Relaxed structures from a DFT study of these cases:
- trichloro(cyclopentadienyl)hafnium adsorbed on a full inhibitor layer of acetylacetone (enol) (bound by Hacac → C5H7O2* + ½ H2; 2.7 per nm²) on bare Cu(111)
- the reaction [C5H7O2]* + HfCpCl3 → Cl* + [C5H7O2]Hf(C5H5)Cl2* (HfCpCl3 = trichloro(cyclopentadienyl)hafnium) at a full inhibitor layer of acetylacetone (enol) (bound by Hacac → C5H7O2* + ½ H2; 2.7 per nm²) on bare Cu(111)
- the reaction HfCpCl3 → HfCl3* + C5H5* (HfCpCl3 = trichloro(cyclopentadienyl)hafnium) at a full inhibitor layer of acetylacetone (enol) (bound by Hacac → C5H7O2* + ½ H2; 2.7 per nm²) on bare Cu(111)
- the reaction HfCpCl3 → Hf(C5H5)Cl2* + Cl* (HfCpCl3 = trichloro(cyclopentadienyl)hafnium) at a full inhibitor layer of acetylacetone (enol) (bound by Hacac → C5H7O2* + ½ H2; 2.7 per nm²) on bare Cu(111)
- trichloro(cyclopentadienyl)hafnium adsorbed on a full inhibitor layer of acetylacetone (enol) (bound by Hacac → C5H7O2* + ½ H2; 2.7 per nm²), less one molecule per cell, on bare Cu(111)
- the reaction HfCpCl3 → Hf(C5H5)Cl2* + Cl* (HfCpCl3 = trichloro(cyclopentadienyl)hafnium) at a full inhibitor layer of acetylacetone (enol) (bound by Hacac → C5H7O2* + ½ H2; 2.7 per nm²), less one molecule per cell, on bare Cu(111)

They can include metastable forms and reference structures, such as a clean host or a free molecule. Learned potentials proposed many of the starting structures, and made any amorphous part.

A slab (C20Cu108H28O8), relaxed in r2SCAN+rVV10 with the first 54 atoms held:
164
Lattice="13.0813 0 0 -6.5407 11.3288 0 0 0 25" pbc="T T F"
Cu 2.907 0 6
Cu 7.267 0 6
Cu 11.628 0 6
Cu 0.727 1.259 6
Cu 5.087 1.259 6
Cu 9.448 1.259 6
Cu -1.454 2.518 6
Cu 2.907 2.518 6
Cu 7.267 2.518 6
Cu 0.727 3.776 6
Cu 5.087 3.776 6
Cu 9.448 3.776 6
Cu -1.454 5.035 6
Cu 2.907 5.035 6
Cu 7.267 5.035 6
Cu -3.634 6.294 6
Cu 0.727 6.294 6
Cu 5.087 6.294 6
Cu -1.454 7.553 6
Cu 2.907 7.553 6
Cu 7.267 7.553 6
Cu -3.634 8.811 6
Cu 0.727 8.811 6
Cu 5.087 8.811 6
Cu -5.814 10.07 6
Cu -1.453 10.07 6
Cu 2.907 10.07 6
Cu 1.454 0 8.056
Cu 5.814 0 8.056
Cu 10.174 0 8.056
Cu -0.727 1.259 8.056
Cu 3.634 1.259 8.056
Cu 7.994 1.259 8.056
Cu 1.454 2.518 8.056
Cu 5.814 2.518 8.056
Cu 10.174 2.518 8.056
Cu -0.727 3.776 8.056
Cu 3.634 3.776 8.056
Cu 7.994 3.776 8.056
Cu -2.907 5.035 8.056
Cu 1.454 5.035 8.056
Cu 5.814 5.035 8.056
Cu -0.727 6.294 8.056
Cu 3.634 6.294 8.056
Cu 7.994 6.294 8.056
Cu -2.907 7.553 8.056
Cu 1.454 7.553 8.056
Cu 5.814 7.553 8.056
Cu -5.087 8.811 8.056
Cu -0.727 8.811 8.056
Cu 3.634 8.811 8.056
Cu -2.907 10.07 8.056
Cu 1.454 10.07 8.056
Cu 5.814 10.07 8.056
Cu 8.717 -0.001 10.094
Cu 2.161 1.236 10.117
Cu 10.879 1.243 10.101
Cu 6.531 1.252 10.077
Cu -0.013 2.504 10.106
Cu 4.354 2.508 10.075
Cu 8.712 2.49 10.106
Cu 2.171 3.771 10.106
Cu 6.534 3.77 10.078
Cu 10.897 3.766 10.105
Cu -0.008 5.035 10.113
Cu 4.337 5.013 10.114
Cu 8.709 5.023 10.067
Cu -2.169 6.29 10.139
Cu 2.175 6.267 10.134
Cu 6.547 6.294 10.103
Cu -0.01 7.537 10.132
Cu 4.345 7.529 10.092
Cu 8.717 7.552 10.115
Cu 2.167 8.785 10.079
Cu 6.551 8.789 10.088
Cu -0.016 10.05 10.112
Cu -4.35 10.053 10.103
Cu 4.363 10.059 10.08
Cu -2.186 11.313 10.092
Cu 6.535 11.319 10.101
Cu -2.179 8.789 10.157
Cu 2.893 0.03 12.136
Cu 7.25 0.019 12.107
Cu 5.098 1.283 12.109
Cu 2.937 2.48 12.104
Cu 7.232 2.515 12.121
Cu 11.552 2.503 12.096
Cu 0.767 3.735 12.102
Cu 5.106 3.745 12.129
Cu 9.388 3.775 12.096
Cu 7.246 4.997 12.129
Cu 9.412 6.231 12.097
Cu 0.723 6.263 12.132
Cu 5.1 6.261 12.115
Cu 2.99 7.55 12.127
Cu -3.635 8.741 12.149
Cu 5.08 8.794 12.09
Cu 0.713 8.889 12.134
Cu 2.913 10.071 12.067
Cu 7.248 10.06 12.084
Cu 5.062 11.266 12.111
Cu 0.757 1.245 12.174
Cu 9.392 1.237 12.201
Cu -1.53 4.996 12.173
Cu 2.966 4.974 12.225
Cu -1.448 7.521 12.246
Cu 7.218 7.472 12.19
Cu -1.41 10.111 12.167
O 1.549 7.617 13.578
O 12.337 1.266 13.719
O -0.228 4.604 13.7
O -2.841 10.057 13.705
O 7.948 8.616 13.783
O 9.542 1.423 14.18
O 2.473 4.889 14.167
O -1.285 7.414 14.301
H -5.446 11.084 14.717
C 12.298 0.692 14.881
H 10.987 3.127 14.917
C -0.255 4.18 14.921
C 1.687 7.657 14.871
H 3.509 8.745 14.937
H 3.694 6.998 14.98
C -4.9 8.535 15.04
C -2.866 9.948 14.987
C 9.813 0.639 15.131
H 1.629 10.648 15.111
H 3.933 2.949 15.222
C 2.218 4.179 15.179
H -2.232 4.82 15.316
H 4.875 0.323 15.371
H 7.314 6.641 15.402
C -0.748 7.357 15.431
C 3.087 7.825 15.362
H -0.806 10.127 15.446
C 11.129 0.341 15.549
C 0.55 0.357 15.452
C -1.615 3.933 15.482
H 1.126 1.278 15.574
C 0.907 3.917 15.639
C 0.627 7.545 15.743
H 6.231 7.991 15.679
C -3.854 9.229 15.661
C -1.748 10.616 15.717
C 8.647 -0.001 15.829
C 7.262 7.652 15.822
C 3.394 3.603 15.919
H 7.903 0.76 16.074
H 4.087 4.402 16.193
H -2.643 6.849 16.319
H 3.145 7.862 16.449
H -6.048 11.15 16.398
H -1.599 3.675 16.54
H 4.705 11.101 16.463
H 0.796 3.458 16.614
C -1.626 7.071 16.632
H -3.777 9.159 16.737
H 2.385 10.765 16.719
H 3.11 3.035 16.805
H 0.874 7.53 16.797
H -1.872 10.59 16.799
H 7.5 7.625 16.885
H -1.216 6.237 17.204
H -1.639 7.941 17.294

A slab (C20Cu108H28O8), relaxed in r2SCAN+rVV10 with the first 54 atoms held:
164
Lattice="13.0813 0 0 -6.5407 11.3288 0 0 0 25" pbc="T T F"
Cu 2.907 0 6
Cu 7.267 0 6
Cu 11.628 0 6
Cu 0.727 1.259 6
Cu 5.087 1.259 6
Cu 9.448 1.259 6
Cu -1.454 2.518 6
Cu 2.907 2.518 6
Cu 7.267 2.518 6
Cu 0.727 3.776 6
Cu 5.087 3.776 6
Cu 9.448 3.776 6
Cu -1.454 5.035 6
Cu 2.907 5.035 6
Cu 7.267 5.035 6
Cu -3.634 6.294 6
Cu 0.727 6.294 6
Cu 5.087 6.294 6
Cu -1.454 7.553 6
Cu 2.907 7.553 6
Cu 7.267 7.553 6
Cu -3.634 8.811 6
Cu 0.727 8.811 6
Cu 5.087 8.811 6
Cu -5.814 10.07 6
Cu -1.453 10.07 6
Cu 2.907 10.07 6
Cu 1.454 0 8.056
Cu 5.814 0 8.056
Cu 10.174 0 8.056
Cu -0.727 1.259 8.056
Cu 3.634 1.259 8.056
Cu 7.994 1.259 8.056
Cu 1.454 2.518 8.056
Cu 5.814 2.518 8.056
Cu 10.174 2.518 8.056
Cu -0.727 3.776 8.056
Cu 3.634 3.776 8.056
Cu 7.994 3.776 8.056
Cu -2.907 5.035 8.056
Cu 1.454 5.035 8.056
Cu 5.814 5.035 8.056
Cu -0.727 6.294 8.056
Cu 3.634 6.294 8.056
Cu 7.994 6.294 8.056
Cu -2.907 7.553 8.056
Cu 1.454 7.553 8.056
Cu 5.814 7.553 8.056
Cu -5.087 8.811 8.056
Cu -0.727 8.811 8.056
Cu 3.634 8.811 8.056
Cu -2.907 10.07 8.056
Cu 1.454 10.07 8.056
Cu 5.814 10.07 8.056
Cu 2.159 1.243 10.139
Cu 6.515 1.246 10.087
Cu 10.891 1.245 10.097
Cu -0.005 2.493 10.106
Cu 4.361 2.494 10.099
Cu 8.72 2.498 10.111
Cu 2.176 3.762 10.066
Cu 6.543 3.782 10.114
Cu 10.893 3.764 10.098
Cu -0.014 5.032 10.114
Cu 4.353 5.017 10.08
Cu 8.706 5.028 10.106
Cu -2.185 6.288 10.138
Cu 2.171 6.287 10.1
Cu 6.533 6.264 10.096
Cu -0.015 7.536 10.13
Cu 4.341 7.538 10.094
Cu 8.717 7.539 10.105
Cu -2.181 8.796 10.128
Cu 2.168 8.781 10.086
Cu 6.539 8.81 10.08
Cu -4.367 10.071 10.099
Cu -0.008 10.052 10.103
Cu 4.358 10.063 10.08
Cu -2.198 11.322 10.106
Cu 2.182 11.327 10.083
Cu 6.54 11.324 10.145
Cu 2.897 0.024 12.144
Cu 7.286 0.005 12.098
Cu -1.424 2.502 12.096
Cu 2.916 2.538 12.11
Cu 7.248 2.494 12.121
Cu 9.395 3.727 12.094
Cu 0.764 3.761 12.101
Cu 5.07 3.763 12.135
Cu -1.393 4.99 12.143
Cu 2.926 4.995 12.108
Cu 0.734 6.217 12.142
Cu 5.058 6.267 12.112
Cu 9.393 6.316 12.136
Cu 7.21 7.525 12.075
Cu -3.646 8.769 12.103
Cu 5.063 8.773 12.117
Cu 0.725 8.869 12.132
Cu 2.904 10.049 12.069
Cu -1.428 10.06 12.117
Cu 5.068 11.25 12.129
Cu 9.403 1.229 12.175
Cu 0.716 1.253 12.232
Cu 5.11 1.301 12.173
Cu 7.216 5.006 12.219
Cu -1.44 7.549 12.224
Cu 2.95 7.529 12.161
Cu 7.198 10.009 12.157
O -2.8 4.897 13.629
O 1.439 7.575 13.647
O 10.864 1.26 13.704
O -4.453 9.966 13.69
O -2.056 11.239 13.752
O 7.596 5.346 14.175
O -1.438 7.61 14.242
O 0.655 1.412 14.252
H -0.959 3.431 14.777
H 2.589 10.95 14.829
C 10.848 0.855 14.937
C 10.318 4.525 14.87
C 1.51 7.65 14.941
H 3.448 8.509 15.042
C -4.303 9.859 14.962
C -2.121 11.034 15.016
C 7.864 4.721 15.236
H 3.422 6.767 15.181
H 8.803 1.268 15.326
H -0.757 5.088 15.284
H 7.675 8.086 15.287
C 0.21 1.221 15.406
C -1.405 4.214 15.4
C -0.97 7.605 15.404
C 9.508 0.441 15.454
H 5.866 1.188 15.486
H 6.033 3.706 15.516
C 2.898 7.677 15.496
H 6.735 9.558 15.454
C 9.175 4.378 15.645
C -3.193 10.382 15.631
H -0.093 10.863 15.589
C 11.968 0.823 15.748
C 7.707 9.109 15.682
C 5.593 0.182 15.815
C 0.403 7.678 15.77
C 6.697 4.344 16.108
H 2.131 1.756 16.195
H -2.967 7.474 16.176
H -1.42 3.891 16.44
H 6.125 5.241 16.354
H 9.535 0.128 16.497
C 1.145 1.483 16.563
H 9.302 3.969 16.64
C -1.946 7.458 16.55
H 2.918 7.763 16.581
H -3.154 10.258 16.705
H 11.801 0.57 16.788
H 0.604 7.702 16.834
H -5.22 9.08 16.76
H 5.409 0.169 16.888
H 6.99 3.828 17.021
H -1.769 6.508 17.062
H 1.226 0.602 17.205
H 0.74 2.289 17.18
H -1.804 8.253 17.286

A slab (C25Cl3Cu108H33HfO8), relaxed in r2SCAN+rVV10 with the first 54 atoms held:
178
Lattice="13.0813 0 0 -6.5407 11.3288 0 0 0 30" pbc="T T F"
Cu 2.907 0 6
Cu 7.267 0 6
Cu 11.628 0 6
Cu 0.727 1.259 6
Cu 5.087 1.259 6
Cu 9.448 1.259 6
Cu -1.454 2.518 6
Cu 2.907 2.518 6
Cu 7.267 2.518 6
Cu 0.727 3.776 6
Cu 5.087 3.776 6
Cu 9.448 3.776 6
Cu -1.454 5.035 6
Cu 2.907 5.035 6
Cu 7.267 5.035 6
Cu -3.634 6.294 6
Cu 0.727 6.294 6
Cu 5.087 6.294 6
Cu -1.454 7.553 6
Cu 2.907 7.553 6
Cu 7.267 7.553 6
Cu -3.634 8.811 6
Cu 0.727 8.811 6
Cu 5.087 8.811 6
Cu -5.814 10.07 6
Cu -1.453 10.07 6
Cu 2.907 10.07 6
Cu 1.454 0 8.056
Cu 5.814 0 8.056
Cu 10.174 0 8.056
Cu -0.727 1.259 8.056
Cu 3.634 1.259 8.056
Cu 7.994 1.259 8.056
Cu 1.454 2.518 8.056
Cu 5.814 2.518 8.056
Cu 10.174 2.518 8.056
Cu -0.727 3.776 8.056
Cu 3.634 3.776 8.056
Cu 7.994 3.776 8.056
Cu -2.907 5.035 8.056
Cu 1.454 5.035 8.056
Cu 5.814 5.035 8.056
Cu -0.727 6.294 8.056
Cu 3.634 6.294 8.056
Cu 7.994 6.294 8.056
Cu -2.907 7.553 8.056
Cu 1.454 7.553 8.056
Cu 5.814 7.553 8.056
Cu -5.087 8.811 8.056
Cu -0.727 8.811 8.056
Cu 3.634 8.811 8.056
Cu -2.907 10.07 8.056
Cu 1.454 10.07 8.056
Cu 5.814 10.07 8.056
Cu 6.523 3.742 10.023
Cu 10.899 1.23 10.127
Cu 2.178 1.25 10.112
Cu 6.564 1.251 10.103
Cu -0.003 2.509 10.097
Cu 4.343 2.502 10.088
Cu 8.718 2.497 10.099
Cu 2.152 3.74 10.117
Cu 10.885 3.769 10.089
Cu -0.017 5.027 10.102
Cu 4.345 5.017 10.117
Cu 8.744 5.038 10.059
Cu 2.163 6.272 10.11
Cu 6.519 6.292 10.069
Cu -0.024 7.542 10.111
Cu 4.345 7.519 10.129
Cu 8.72 7.541 10.13
Cu -2.182 8.798 10.135
Cu 2.174 8.793 10.099
Cu 6.54 8.803 10.09
Cu -4.376 10.059 10.104
Cu 0.004 10.063 10.121
Cu 4.367 10.071 10.116
Cu -2.189 11.315 10.079
Cu 2.182 11.319 10.1
Cu -2.197 6.314 10.156
Cu 6.532 11.32 10.165
Cu 7.258 4.977 11.95
Cu 2.919 0.01 12.09
Cu 0.746 1.283 12.15
Cu 5.144 1.253 12.093
Cu 11.579 2.536 12.086
Cu 5.133 3.735 12.101
Cu -1.544 5.025 12.118
Cu 2.896 4.967 12.129
Cu 0.666 6.255 12.109
Cu 7.232 7.503 12.101
Cu -3.664 8.743 12.134
Cu 0.687 8.84 12.113
Cu 5.068 8.771 12.097
Cu 2.937 10.007 12.097
Cu -1.427 10.097 12.127
Cu 7.257 0.02 12.169
Cu 11.616 0.002 12.244
Cu 9.431 1.318 12.158
Cu 2.993 2.487 12.169
Cu 7.263 2.556 12.201
Cu 0.623 3.814 12.153
Cu 9.396 3.761 12.168
Cu 5.092 6.241 12.199
Cu 9.373 6.24 12.249
Cu 2.939 7.501 12.156
Cu 7.252 10.048 12.151
Cu -1.48 7.53 12.255
O 2.329 11.244 13.646
O 1.454 7.549 13.651
O -3.275 10.063 13.7
O 7.034 9.176 13.975
O 11.714 0.254 14.248
C 1.364 1.817 14.221
C 0.388 2.86 14.207
C 2.654 2.432 14.288
C 2.475 3.844 14.29
C 1.07 4.113 14.25
O -1.421 7.683 14.259
H -0.672 2.731 14.374
H 1.152 0.781 14.453
Hf 7.427 4.22 14.495
H 3.258 4.554 14.535
H 0.591 5.052 14.489
H 3.575 1.943 14.562
Cl 5.533 5.883 14.557
Cl 8.761 6.288 14.672
H 3.52 8.312 14.861
H 0.375 10.236 14.875
C 2.276 11.155 14.941
H 4.78 0.251 14.956
C 1.512 7.635 14.95
C -3.446 10.287 14.959
C 7.343 9.292 15.197
C 11.245 0.24 15.414
H 6.913 0.585 15.401
O -1.714 4.546 15.388
C -0.965 7.63 15.424
C 2.881 7.729 15.532
C 0.91 10.963 15.49
Cl 5.756 2.881 15.636
H 3.325 6.732 15.598
O 8.773 3.376 15.666
C -4.564 9.902 15.682
C -2.316 10.963 15.663
C 0.412 7.624 15.779
C 3.365 11.29 15.777
H 5.356 8.956 15.903
H -1.624 10.206 16.04
H 6.491 7.657 16.224
C 6.38 8.744 16.207
H 0.108 0.238 16.335
H -2.862 8.121 16.301
H 3.889 0.24 16.505
C 12.182 0.594 16.541
H 2.878 8.175 16.526
H 0.907 10.644 16.533
H -0.857 1.682 16.613
C -1.6 4.198 16.56
C -1.941 7.611 16.573
H -2.211 6.575 16.783
H 0.626 7.678 16.839
H -4.511 10.063 16.752
H 3.157 11.241 16.838
C 9.212 3.154 16.884
H 0.243 5.266 16.851
H 0.325 3.551 17.245
H 6.567 9.133 17.207
H 7.828 1.594 17.344
C 10.452 3.521 17.319
C -0.304 4.446 17.312
H 11.832 0.212 17.5
H -1.511 8.046 17.477
C 8.256 2.477 17.816
H 7.416 3.14 18.036
H 10.689 3.267 18.345
H -0.477 4.649 18.37
H 8.748 2.201 18.748

A slab (C25Cl3Cu108H33HfO8), relaxed in r2SCAN+rVV10 with the first 54 atoms held:
178
Lattice="13.0813 0 0 -6.5407 11.3288 0 0 0 30" pbc="T T F"
Cu 2.907 0 6
Cu 7.267 0 6
Cu 11.628 0 6
Cu 0.727 1.259 6
Cu 5.087 1.259 6
Cu 9.448 1.259 6
Cu -1.454 2.518 6
Cu 2.907 2.518 6
Cu 7.267 2.518 6
Cu 0.727 3.776 6
Cu 5.087 3.776 6
Cu 9.448 3.776 6
Cu -1.454 5.035 6
Cu 2.907 5.035 6
Cu 7.267 5.035 6
Cu -3.634 6.294 6
Cu 0.727 6.294 6
Cu 5.087 6.294 6
Cu -1.454 7.553 6
Cu 2.907 7.553 6
Cu 7.267 7.553 6
Cu -3.634 8.811 6
Cu 0.727 8.811 6
Cu 5.087 8.811 6
Cu -5.814 10.07 6
Cu -1.453 10.07 6
Cu 2.907 10.07 6
Cu 1.454 0 8.056
Cu 5.814 0 8.056
Cu 10.174 0 8.056
Cu -0.727 1.259 8.056
Cu 3.634 1.259 8.056
Cu 7.994 1.259 8.056
Cu 1.454 2.518 8.056
Cu 5.814 2.518 8.056
Cu 10.174 2.518 8.056
Cu -0.727 3.776 8.056
Cu 3.634 3.776 8.056
Cu 7.994 3.776 8.056
Cu -2.907 5.035 8.056
Cu 1.454 5.035 8.056
Cu 5.814 5.035 8.056
Cu -0.727 6.294 8.056
Cu 3.634 6.294 8.056
Cu 7.994 6.294 8.056
Cu -2.907 7.553 8.056
Cu 1.454 7.553 8.056
Cu 5.814 7.553 8.056
Cu -5.087 8.811 8.056
Cu -0.727 8.811 8.056
Cu 3.634 8.811 8.056
Cu -2.907 10.07 8.056
Cu 1.454 10.07 8.056
Cu 5.814 10.07 8.056
Cu 2.18 1.247 10.111
Cu 10.899 1.232 10.118
Cu 6.523 1.257 10.081
Cu -0.008 2.511 10.1
Cu 4.339 2.491 10.113
Cu 8.727 2.505 10.106
Cu 2.173 3.767 10.141
Cu 6.537 3.776 10.11
Cu 10.879 3.761 10.073
Cu -0.012 5.004 10.098
Cu 4.335 5.012 10.088
Cu 8.704 5.02 10.13
Cu -2.186 6.272 10.078
Cu 2.187 6.286 10.111
Cu 6.54 6.253 10.08
Cu -0.001 7.541 10.116
Cu 4.343 7.549 10.084
Cu 8.725 7.531 10.087
Cu -2.183 8.799 10.104
Cu 2.164 8.81 10.129
Cu 6.524 8.798 10.099
Cu -0.002 10.041 10.116
Cu -4.369 10.06 10.078
Cu 4.354 10.063 10.139
Cu -2.184 11.317 10.097
Cu 2.187 11.322 10.085
Cu 6.529 11.31 10.133
Cu 7.262 0.009 12.054
Cu 0.72 1.268 12.107
Cu 5.137 1.259 12.15
Cu 7.269 2.515 12.124
Cu 11.586 2.543 12.096
Cu 5.081 3.753 12.098
Cu -1.488 4.986 12.116
Cu 0.706 6.248 12.08
Cu 9.419 6.243 12.148
Cu 5.103 6.267 12.051
Cu -1.456 7.5 12.115
Cu 2.887 7.538 12.128
Cu 7.242 7.502 12.068
Cu -3.636 8.753 12.078
Cu -1.448 10.038 12.119
Cu 7.237 9.986 12.133
Cu 2.848 10.076 12.125
Cu -3.633 11.326 12.094
Cu 9.395 1.335 12.155
Cu 2.922 2.479 12.185
Cu 0.69 3.757 12.182
Cu 9.445 3.783 12.224
Cu 2.936 5.071 12.186
Cu 0.699 8.774 12.236
Cu 5.1 8.755 12.153
Cu 5.177 11.321 12.223
Cu 7.259 5.004 12.262
O 10.194 0.07 13.601
O -4.351 10.085 13.636
O 4.646 0.015 13.863
O 3.442 8.478 13.866
O 0.468 8.642 14.232
O -0.222 0.647 14.303
C 2.322 2.581 14.313
C 3.497 3.373 14.349
C 1.191 3.47 14.281
C 1.691 4.803 14.312
C 3.114 4.752 14.339
Cl -2.71 7.139 14.256
H 2.259 1.52 14.515
H 4.502 3.016 14.532
H 0.17 3.182 14.494
H 1.092 5.692 14.474
Cl 6.845 5.088 14.641
H 3.774 5.57 14.589
H 1.534 10.554 14.718
Hf 9.34 4.865 14.802
C 10.019 0.066 14.885
C -4.236 9.924 14.911
H 8.132 0.932 15.143
H 5.361 7.397 15.097
C 3.334 8.067 15.08
H 7.788 8.11 15.12
C -2.136 11.24 15.11
H 6.807 9.551 15.288
C 2.063 11.289 15.326
C 0.822 8.213 15.366
C 12.386 0.591 15.464
H 5.874 1.404 15.536
C 7.773 9.116 15.55
O -1.859 4.442 15.606
C -3.2 10.494 15.645
C 11.048 0.24 15.787
C 4.62 7.786 15.797
C 2.137 7.911 15.778
O 8.902 3.17 15.893
C 5.338 0.611 16.057
H -0.757 7.042 16.193
H 5.005 8.73 16.193
H -1.058 8.757 16.238
H 0.831 1.783 16.386
C -0.277 8.009 16.377
H 1.977 11.034 16.381
H -0.466 11.217 16.421
C 0.217 0.916 16.625
H 0.523 4.345 16.584
H 4.494 7.092 16.628
H -5.198 9.024 16.629
H -3.238 10.385 16.722
H 0.901 0.08 16.787
H 10.783 0.22 16.836
C -1.573 3.961 16.768
H 2.237 7.553 16.795
H 4.808 1.015 16.921
Cl 8.977 6.071 16.929
C 9.345 2.848 17.058
C -0.254 4.342 17.348
H 7.662 1.576 17.396
H 0.092 8.025 17.403
H -0.339 1.095 17.545
C 10.617 3.187 17.507
H -0.342 5.367 17.724
C 8.38 2.161 17.964
H 0.028 3.695 18.176
H 7.824 2.948 18.485
H 10.919 2.854 18.49
H 8.878 1.545 18.711

A slab (C20Cu108H28O8), relaxed in r2SCAN+rVV10 with the first 54 atoms held:
164
Lattice="13.0813 0 0 -6.5407 11.3288 0 0 0 25" pbc="T T F"
Cu 2.907 0 6
Cu 7.267 0 6
Cu 11.628 0 6
Cu 0.727 1.259 6
Cu 5.087 1.259 6
Cu 9.448 1.259 6
Cu -1.454 2.518 6
Cu 2.907 2.518 6
Cu 7.267 2.518 6
Cu 0.727 3.776 6
Cu 5.087 3.776 6
Cu 9.448 3.776 6
Cu -1.454 5.035 6
Cu 2.907 5.035 6
Cu 7.267 5.035 6
Cu -3.634 6.294 6
Cu 0.727 6.294 6
Cu 5.087 6.294 6
Cu -1.454 7.553 6
Cu 2.907 7.553 6
Cu 7.267 7.553 6
Cu -3.634 8.811 6
Cu 0.727 8.811 6
Cu 5.087 8.811 6
Cu -5.814 10.07 6
Cu -1.453 10.07 6
Cu 2.907 10.07 6
Cu 1.454 0 8.056
Cu 5.814 0 8.056
Cu 10.174 0 8.056
Cu -0.727 1.259 8.056
Cu 3.634 1.259 8.056
Cu 7.994 1.259 8.056
Cu 1.454 2.518 8.056
Cu 5.814 2.518 8.056
Cu 10.174 2.518 8.056
Cu -0.727 3.776 8.056
Cu 3.634 3.776 8.056
Cu 7.994 3.776 8.056
Cu -2.907 5.035 8.056
Cu 1.454 5.035 8.056
Cu 5.814 5.035 8.056
Cu -0.727 6.294 8.056
Cu 3.634 6.294 8.056
Cu 7.994 6.294 8.056
Cu -2.907 7.553 8.056
Cu 1.454 7.553 8.056
Cu 5.814 7.553 8.056
Cu -5.087 8.811 8.056
Cu -0.727 8.811 8.056
Cu 3.634 8.811 8.056
Cu -2.907 10.07 8.056
Cu 1.454 10.07 8.056
Cu 5.814 10.07 8.056
Cu 2.168 1.241 10.114
Cu 10.908 1.24 10.126
Cu 6.52 1.251 10.081
Cu -0.005 2.505 10.121
Cu 4.36 2.498 10.104
Cu 8.724 2.502 10.118
Cu 2.153 3.766 10.102
Cu 6.53 3.771 10.082
Cu 10.876 3.763 10.103
Cu -0.011 5.009 10.088
Cu 4.349 5.013 10.072
Cu 8.714 5.006 10.11
Cu -2.187 6.276 10.081
Cu 2.182 6.287 10.088
Cu 6.534 6.274 10.068
Cu 4.353 7.544 10.092
Cu 8.716 7.547 10.085
Cu -0.002 7.555 10.1
Cu -2.193 8.812 10.109
Cu 2.171 8.805 10.12
Cu 6.522 8.795 10.115
Cu -0.015 10.046 10.11
Cu -4.36 10.059 10.095
Cu -2.183 11.324 10.113
Cu 2.186 11.302 10.093
Cu 6.533 11.312 10.143
Cu 4.358 10.063 10.162
Cu 7.241 0.028 12.048
Cu 2.897 0.033 12.111
Cu 9.383 1.262 12.123
Cu 2.921 2.543 12.12
Cu 7.226 2.526 12.107
Cu 11.593 2.541 12.097
Cu 5.08 3.771 12.144
Cu 2.925 5.019 12.123
Cu 7.238 5.013 12.129
Cu -1.473 5.074 12.093
Cu 5.099 6.224 12.093
Cu 0.733 6.289 12.081
Cu 9.431 6.276 12.115
Cu -1.469 7.514 12.122
Cu 2.891 7.477 12.114
Cu 7.262 7.464 12.11
Cu -3.631 8.715 12.143
Cu -1.476 10.013 12.143
Cu 7.261 9.96 12.119
Cu 0.773 1.287 12.162
Cu 5.087 1.298 12.182
Cu 0.78 3.8 12.188
Cu 9.398 3.787 12.211
Cu 5.131 8.729 12.179
Cu 0.683 8.774 12.196
Cu 2.842 10.046 12.159
Cu 5.146 11.313 12.221
O 10.261 0.328 13.742
O 3.708 8.671 13.736
O -4.206 10.093 13.675
O 4.841 0 13.825
O -0.579 3.772 13.778
O -0.067 0.665 13.924
O 0.992 9.372 14.098
O 9.739 3.507 14.161
H 0.854 5.919 14.676
H 4.86 6.464 14.768
C -0.663 4.461 14.867
C 3.542 8.11 14.888
C 4.508 0.126 15.049
C 10.288 0.689 14.977
C -4.077 10.051 14.956
C -0.344 1.074 15.097
H 8.393 1.584 15.104
C 9.942 4.313 15.115
H 8.165 5.448 15.054
C 1.128 8.696 15.162
H 1.566 2.003 15.26
H 5.234 2.087 15.333
H 1.438 4.38 15.26
C 0.608 5.083 15.348
H 5.615 7.939 15.335
H 7.942 8.258 15.279
C 4.708 7.34 15.416
H -0.844 7.947 15.367
C -1.857 4.72 15.537
H 6.973 9.713 15.457
H 1.875 11.199 15.515
C 8.956 0.811 15.638
C 2.343 8.134 15.597
C -3.073 10.725 15.645
C 11.457 1.002 15.666
C -5.129 9.277 15.68
C 8.725 4.868 15.799
H 6.339 0.835 15.866
C 5.286 1.122 15.85
C 0.781 1.629 15.92
C -0.113 8.486 15.983
H 8.071 4.05 16.108
H -0.566 9.452 16.216
H -1.797 5.356 16.411
H 0.532 5.464 16.365
H 4.563 7.006 16.442
H 1.214 0.828 16.526
H 2.332 7.607 16.542
H 0.437 2.414 16.594
H 9.031 1.073 16.693
H 11.351 1.34 16.688
H 8.961 5.503 16.652
H -3.153 10.763 16.724
H -4.972 9.247 16.757
H 4.915 1.228 16.868
H 0.069 7.934 16.904
